Relaxed structures from a DFT study of atomic N adsorbed on TiN(111), with a full layer of NH in the places of the next N

They can include metastable forms and reference structures, such as a clean host or a free molecule. Learned potentials proposed many of the starting structures, and made any amorphous part.

A slab (H12N49O12Ti48), relaxed in r2SCAN+rVV10 with the first 48 atoms held:
121
Lattice="10.3475 0 0 -5.1737 8.9612 0 0 0 27" pbc="T T F"
O 1.725 0 5
O 6.898 0 5
O -0.862 1.494 5
O 4.311 1.494 5
O 1.725 2.987 5
O 6.898 2.987 5
O -0.862 4.481 5
O 4.311 4.481 5
O -3.449 5.974 5
O 1.725 5.974 5
O -0.862 7.468 5
O 4.311 7.468 5
Ti 3.449 0 5.95
Ti 8.623 0 5.95
Ti 0.862 1.494 5.95
Ti 6.036 1.494 5.95
Ti -1.725 2.987 5.95
Ti 3.449 2.987 5.95
Ti 0.862 4.481 5.95
Ti 6.036 4.481 5.95
Ti -1.725 5.974 5.95
Ti 3.449 5.974 5.95
Ti -4.311 7.468 5.95
Ti 0.862 7.468 5.95
N 0 0 7.17
N 5.174 0 7.17
N 2.587 1.494 7.17
N 7.761 1.494 7.17
N 0 2.987 7.17
N 5.174 2.987 7.17
N -2.587 4.481 7.17
N 2.587 4.481 7.17
N 0 5.974 7.17
N 5.174 5.974 7.17
N -2.587 7.468 7.17
N 2.587 7.468 7.17
Ti 1.725 0 8.389
Ti 6.898 0 8.389
Ti -0.862 1.494 8.389
Ti 4.311 1.494 8.389
Ti 1.725 2.987 8.389
Ti 6.898 2.987 8.389
Ti -0.862 4.481 8.389
Ti 4.311 4.481 8.389
Ti -3.449 5.974 8.389
Ti 1.725 5.974 8.389
Ti -0.862 7.468 8.389
Ti 4.311 7.468 8.389
N 8.624 0.001 9.607
N 0.865 1.49 9.604
N 6.037 1.495 9.607
N -1.723 2.99 9.613
N 3.45 2.988 9.606
N 0.859 4.482 9.614
N 6.041 4.484 9.613
N -1.722 5.974 9.611
N 3.448 5.976 9.607
N -4.306 7.467 9.611
N 0.857 7.468 9.613
N -1.723 8.958 9.61
Ti 5.182 0.014 10.817
Ti 2.586 1.49 10.836
Ti 7.759 1.494 10.832
Ti 0.015 2.966 10.812
Ti 5.181 2.992 10.825
Ti -2.569 4.494 10.85
Ti 2.593 4.486 10.833
Ti -0.013 5.972 10.849
Ti 5.159 5.977 10.812
Ti -2.571 7.455 10.837
Ti 2.58 7.465 10.826
Ti -5.165 8.96 10.835
N 1.727 0 12.044
N 6.897 -0.001 12.047
N -0.861 1.498 12.045
N 4.317 1.495 12.04
N 1.723 2.989 12.043
N 6.896 2.985 12.042
N 4.313 4.486 12.046
N 1.732 5.979 12.044
N 4.308 7.466 12.041
N -0.875 4.503 12.067
N -3.428 5.974 12.053
N -0.872 7.45 12.067
Ti 3.429 0.016 13.26
Ti 8.632 0.01 13.29
Ti 0.852 1.514 13.286
Ti 6.024 1.491 13.283
Ti 3.441 2.995 13.284
Ti 8.615 2.998 13.272
Ti 0.863 4.491 13.254
Ti 6.024 4.478 13.258
Ti 3.471 5.985 13.3
Ti -4.291 7.481 13.254
Ti 0.872 7.483 13.267
Ti -1.747 6.019 13.555
N 10.331 0.022 14.34
N 2.577 1.522 14.344
N 7.75 1.489 14.34
N -0.004 2.996 14.34
N 5.165 2.981 14.342
N 2.592 4.487 14.342
N 5.189 5.978 14.343
N 7.72 4.404 14.356
N 0.084 5.966 14.366
N 2.594 7.474 14.35
N -2.68 7.587 14.415
N -0.017 8.953 14.353
H 5.326 6.007 15.35
H -5.109 8.911 15.349
H 5.188 0.027 15.368
H 2.582 1.446 15.356
H 7.766 1.502 15.354
H -0.014 3.002 15.355
H 5.173 3.004 15.356
H 2.58 4.468 15.356
H 7.657 4.52 15.362
H 0.172 5.959 15.375
H 2.597 7.47 15.365
N -2.261 6.836 15.466
H -1.42 7.291 15.843

A slab (H12N49O12Ti48), relaxed in rev-vdW-DF2 with the first 48 atoms held:
121
Lattice="10.362 0 0 -5.181 8.9737 0 0 0 27.0378" pbc="T T F"
O 1.727 0 5.007
O 6.908 0 5.007
O -0.863 1.496 5.007
O 4.317 1.496 5.007
O 1.727 2.991 5.007
O 6.908 2.991 5.007
O -0.863 4.487 5.007
O 4.317 4.487 5.007
O -3.454 5.982 5.007
O 1.727 5.982 5.007
O -0.863 7.479 5.007
O 4.317 7.479 5.007
Ti 3.454 0 5.958
Ti 8.635 0 5.958
Ti 0.863 1.496 5.958
Ti 6.045 1.496 5.958
Ti -1.727 2.991 5.958
Ti 3.454 2.991 5.958
Ti 0.863 4.487 5.958
Ti 6.045 4.487 5.958
Ti -1.727 5.982 5.958
Ti 3.454 5.982 5.958
Ti -4.317 7.479 5.958
Ti 0.863 7.479 5.958
N 0 0 7.18
N 5.181 0 7.18
N 2.591 1.496 7.18
N 7.772 1.496 7.18
N 0 2.991 7.18
N 5.181 2.991 7.18
N -2.591 4.487 7.18
N 2.591 4.487 7.18
N 0 5.982 7.18
N 5.181 5.982 7.18
N -2.591 7.479 7.18
N 2.591 7.479 7.18
Ti 1.727 0 8.401
Ti 6.908 0 8.401
Ti -0.863 1.496 8.401
Ti 4.317 1.496 8.401
Ti 1.727 2.991 8.401
Ti 6.908 2.991 8.401
Ti -0.863 4.487 8.401
Ti 4.317 4.487 8.401
Ti -3.454 5.982 8.401
Ti 1.727 5.982 8.401
Ti -0.863 7.479 8.401
Ti 4.317 7.479 8.401
N 8.637 0.001 9.621
N 0.866 1.493 9.618
N 6.045 1.496 9.622
N -1.726 2.994 9.626
N 3.454 2.992 9.619
N 0.86 4.489 9.627
N 6.049 4.49 9.625
N -1.724 5.982 9.624
N 3.454 5.984 9.622
N -4.312 7.477 9.624
N 0.859 7.478 9.626
N -1.726 8.972 9.623
Ti 5.187 0.01 10.836
Ti 7.772 1.496 10.849
Ti 0.014 2.972 10.829
Ti 5.188 2.997 10.84
Ti 2.597 4.491 10.848
Ti 5.171 5.986 10.83
Ti 2.584 7.477 10.842
Ti 2.591 1.493 10.852
Ti -2.575 4.498 10.865
Ti -0.011 5.981 10.865
Ti -2.575 7.468 10.851
Ti -5.173 8.972 10.851
N 1.73 -0.001 12.061
N -0.863 1.5 12.062
N 4.323 1.496 12.057
N 1.726 2.993 12.06
N 6.907 2.989 12.06
N -0.877 4.51 12.082
N 4.319 4.491 12.062
N -3.433 5.981 12.066
N 1.734 5.987 12.061
N -0.872 7.461 12.079
N 4.315 7.476 12.058
N 1.727 8.972 12.064
Ti 3.437 0.012 13.276
Ti 8.646 0.007 13.306
Ti 0.854 1.513 13.3
Ti 6.033 1.492 13.298
Ti 3.446 2.995 13.301
Ti 8.626 3.003 13.294
Ti 0.865 4.495 13.272
Ti 6.034 4.483 13.275
Ti 3.476 5.991 13.314
Ti -4.295 7.487 13.268
Ti 0.872 7.491 13.286
Ti -1.745 6.019 13.534
N 10.348 0.02 14.367
N 2.58 1.521 14.371
N 7.761 1.49 14.368
N -0.003 3 14.368
N 5.173 2.984 14.369
N 7.732 4.411 14.383
N 2.596 4.491 14.369
N 0.08 5.975 14.39
N 5.197 5.986 14.37
N 2.598 7.482 14.377
N -2.679 7.59 14.449
N -0.018 8.965 14.38
H 5.192 0.029 15.404
H 2.584 1.449 15.392
H 7.773 1.505 15.391
H -0.01 3.006 15.391
H 5.183 3.008 15.392
H 2.585 4.476 15.392
H 7.676 4.549 15.397
H 0.161 5.959 15.41
H 5.328 6.015 15.386
H 2.6 7.478 15.401
H -5.116 8.927 15.386
N -2.267 6.846 15.496
H -1.414 7.297 15.885

A slab (H12N49O12Ti48), relaxed in vdW-DF2 with the first 48 atoms held:
121
Lattice="10.6041 0 0 -5.3021 9.1834 0 0 0 27.6696" pbc="T T F"
O 1.768 0 5.124
O 7.069 0 5.124
O -0.883 1.531 5.124
O 4.418 1.531 5.124
O 1.768 3.061 5.124
O 7.069 3.061 5.124
O -0.883 4.592 5.124
O 4.418 4.592 5.124
O -3.535 6.122 5.124
O 1.768 6.122 5.124
O -0.883 7.653 5.124
O 4.418 7.653 5.124
Ti 3.534 0 6.098
Ti 8.837 0 6.098
Ti 0.883 1.531 6.098
Ti 6.186 1.531 6.098
Ti -1.768 3.061 6.098
Ti 3.534 3.061 6.098
Ti 0.883 4.592 6.098
Ti 6.186 4.592 6.098
Ti -1.768 6.122 6.098
Ti 3.534 6.122 6.098
Ti -4.418 7.653 6.098
Ti 0.883 7.653 6.098
N 0 0 7.348
N 5.302 0 7.348
N 2.651 1.531 7.348
N 7.953 1.531 7.348
N 0 3.061 7.348
N 5.302 3.061 7.348
N -2.651 4.592 7.348
N 2.651 4.592 7.348
N 0 6.122 7.348
N 5.302 6.122 7.348
N -2.651 7.653 7.348
N 2.651 7.653 7.348
Ti 1.768 0 8.597
Ti 7.069 0 8.597
Ti -0.883 1.531 8.597
Ti 4.418 1.531 8.597
Ti 1.768 3.061 8.597
Ti 7.069 3.061 8.597
Ti -0.883 4.592 8.597
Ti 4.418 4.592 8.597
Ti -3.535 6.122 8.597
Ti 1.768 6.122 8.597
Ti -0.883 7.653 8.597
Ti 4.418 7.653 8.597
N 8.839 0.001 9.844
N 0.888 1.525 9.84
N 6.187 1.532 9.843
N 3.535 3.061 9.843
N 6.19 4.595 9.85
N -1.765 6.121 9.847
N 3.534 6.124 9.843
N -4.412 7.651 9.849
N -1.766 9.18 9.848
N -1.764 3.063 9.851
N 0.88 4.592 9.851
N 0.878 7.653 9.851
Ti 5.314 0.021 11.081
Ti 2.651 1.524 11.108
Ti 7.95 1.529 11.101
Ti 0.02 3.031 11.078
Ti 5.313 3.066 11.091
Ti -2.628 4.611 11.124
Ti 2.659 4.599 11.102
Ti -0.021 6.117 11.121
Ti 5.281 6.124 11.075
Ti -2.628 7.632 11.112
Ti 2.644 7.647 11.094
Ti -5.29 9.181 11.105
N 7.067 -0.001 12.34
N -0.88 1.533 12.34
N 4.426 1.53 12.335
N 1.765 3.061 12.338
N 7.068 3.058 12.335
N 4.42 4.597 12.34
N 1.774 6.126 12.336
N 4.414 7.649 12.336
N -3.53 9.181 12.342
N -0.894 4.61 12.363
N -3.514 6.122 12.35
N -0.891 7.637 12.36
Ti 3.515 0.012 13.592
Ti 8.848 0.01 13.619
Ti 6.171 1.526 13.622
Ti 0.872 1.551 13.628
Ti 3.525 3.069 13.613
Ti 8.829 3.071 13.596
Ti 0.883 4.601 13.578
Ti 6.17 4.589 13.579
Ti 3.558 6.134 13.641
Ti -4.397 7.663 13.576
Ti 0.894 7.67 13.584
Ti -1.788 6.161 13.925
N 10.589 0.02 14.68
N 7.942 1.525 14.679
N 2.641 1.56 14.684
N -0.004 3.069 14.68
N 5.294 3.055 14.681
N 7.912 4.514 14.699
N 2.656 4.598 14.681
N 0.079 6.118 14.709
N 5.316 6.125 14.68
N 2.659 7.658 14.689
N -0.011 9.178 14.69
N -2.735 7.774 14.761
H 5.309 0.002 15.71
H 2.654 1.501 15.702
H 7.96 1.536 15.698
H -0.014 3.086 15.699
H 5.297 3.082 15.7
H 2.639 4.578 15.7
H 7.834 4.571 15.713
H 0.187 6.123 15.721
H 5.44 6.153 15.692
H 2.649 7.665 15.708
H -5.252 9.134 15.695
N -2.365 7.029 15.86
H -1.539 7.486 16.282

A slab (H12N49O12Ti48), relaxed in RPBE with the first 48 atoms held:
121
Lattice="10.4686 0 0 -5.2343 9.066 0 0 0 27.3159" pbc="T T F"
O 1.745 0 5.059
O 6.979 0 5.059
O -0.872 1.512 5.059
O 4.361 1.512 5.059
O 1.745 3.022 5.059
O 6.979 3.022 5.059
O -0.872 4.533 5.059
O 4.361 4.533 5.059
O -3.489 6.044 5.059
O 1.745 6.044 5.059
O -0.872 7.555 5.059
O 4.361 7.555 5.059
Ti 3.489 0 6.02
Ti 8.724 0 6.02
Ti 0.872 1.512 6.02
Ti 6.107 1.512 6.02
Ti -1.745 3.022 6.02
Ti 3.489 3.022 6.02
Ti 0.872 4.533 6.02
Ti 6.107 4.533 6.02
Ti -1.745 6.044 6.02
Ti 3.489 6.044 6.02
Ti -4.361 7.555 6.02
Ti 0.872 7.555 6.02
N 0 0 7.254
N 5.234 0 7.254
N 2.617 1.512 7.254
N 7.852 1.512 7.254
N 0 3.022 7.254
N 5.234 3.022 7.254
N -2.617 4.533 7.254
N 2.617 4.533 7.254
N 0 6.044 7.254
N 5.234 6.044 7.254
N -2.617 7.555 7.254
N 2.617 7.555 7.254
Ti 1.745 0 8.487
Ti 6.979 0 8.487
Ti -0.872 1.512 8.487
Ti 4.361 1.512 8.487
Ti 1.745 3.022 8.487
Ti 6.979 3.022 8.487
Ti -0.872 4.533 8.487
Ti 4.361 4.533 8.487
Ti -3.489 6.044 8.487
Ti 1.745 6.044 8.487
Ti -0.872 7.555 8.487
Ti 4.361 7.555 8.487
N 8.726 0.001 9.72
N 0.876 1.507 9.716
N 6.108 1.512 9.719
N -1.742 3.025 9.725
N 3.49 3.022 9.718
N 0.869 4.535 9.725
N 6.111 4.537 9.724
N -1.742 6.044 9.724
N 3.49 6.046 9.72
N -4.356 7.554 9.723
N 0.867 7.556 9.725
N -1.743 9.063 9.722
Ti 5.243 0.015 10.945
Ti 0.017 2.999 10.939
Ti 5.22 6.048 10.939
Ti 2.618 1.507 10.966
Ti 7.851 1.511 10.96
Ti 5.243 3.028 10.951
Ti -2.599 4.548 10.98
Ti 2.624 4.539 10.96
Ti -0.014 6.042 10.979
Ti -2.599 7.542 10.968
Ti 2.61 7.553 10.953
Ti -5.224 9.064 10.965
N 6.979 0 12.185
N -0.87 1.516 12.184
N 4.368 1.511 12.18
N 1.743 3.024 12.182
N 6.978 3.021 12.181
N 4.364 4.538 12.184
N -0.884 4.556 12.206
N -3.467 6.044 12.194
N 1.752 6.05 12.182
N -0.881 7.538 12.205
N 4.361 7.554 12.18
N -3.485 9.065 12.187
Ti 3.472 0.013 13.415
Ti 8.736 0.009 13.443
Ti 0.863 1.531 13.44
Ti 6.095 1.509 13.436
Ti -1.752 3.033 13.425
Ti 3.481 3.029 13.437
Ti 0.873 4.543 13.406
Ti 6.094 4.531 13.408
Ti -4.337 7.565 13.409
Ti 0.882 7.572 13.417
Ti 3.511 6.055 13.451
Ti -1.766 6.086 13.711
N 10.453 0.023 14.507
N 2.608 1.541 14.511
N 7.842 1.507 14.506
N -0.003 3.031 14.506
N 5.226 3.016 14.508
N 2.623 4.539 14.507
N 7.813 4.457 14.524
N 0.081 6.038 14.533
N 5.245 6.046 14.508
N 2.626 7.561 14.516
N -0.012 9.062 14.517
N -2.706 7.673 14.6
H 5.249 0.022 15.538
H 2.612 1.476 15.529
H 7.854 1.519 15.527
H -0.011 3.039 15.527
H 5.233 3.038 15.528
H 2.612 4.523 15.528
H 7.747 4.553 15.538
H 0.177 6.031 15.548
H 5.361 6.069 15.522
H 2.625 7.56 15.536
H -5.18 9.028 15.524
N -2.306 6.927 15.667
H -1.459 7.382 16.057
